Relaxed structures from a DFT study of gaseous SbO2(OH); name: hydroxodioxoantimony

They can include metastable forms and fragments. An ion may have rearranged or come apart. Learned potentials proposed many of the starting structures.

The neutral form of SbO2(OH) (1 H, 3 O and 1 Sb atoms, singlet), relaxed in ωB97X-D3(BJ):
5
pbc="F F F"
Sb -0.455 0.271 -0.329
O -0.779 0.087 -2.073
O -1.082 1.118 1.117
O 1.065 -0.783 0.17
H 1.251 -0.694 1.115

The cation of SbO2(OH) (1 H, 3 O and 1 Sb atoms, charge +1, doublet), relaxed in ωB97X-D3(BJ):
5
pbc="F F F"
Sb -0.433 0.327 -0.051
O -0.873 0.209 -1.911
O -1.217 1.255 1.233
O 1.034 -0.824 -0.061
H 1.489 -0.967 0.789

The anion of SbO2(OH) (1 H, 3 O and 1 Sb atoms, charge -1, doublet), relaxed in ωB97X-D3(BJ):
5
pbc="F F F"
Sb -0.103 0.747 -0.314
O -0.955 0.356 -1.911
O -1.039 0.728 1.282
O 1.135 -0.796 0.013
H 0.962 -1.036 0.931
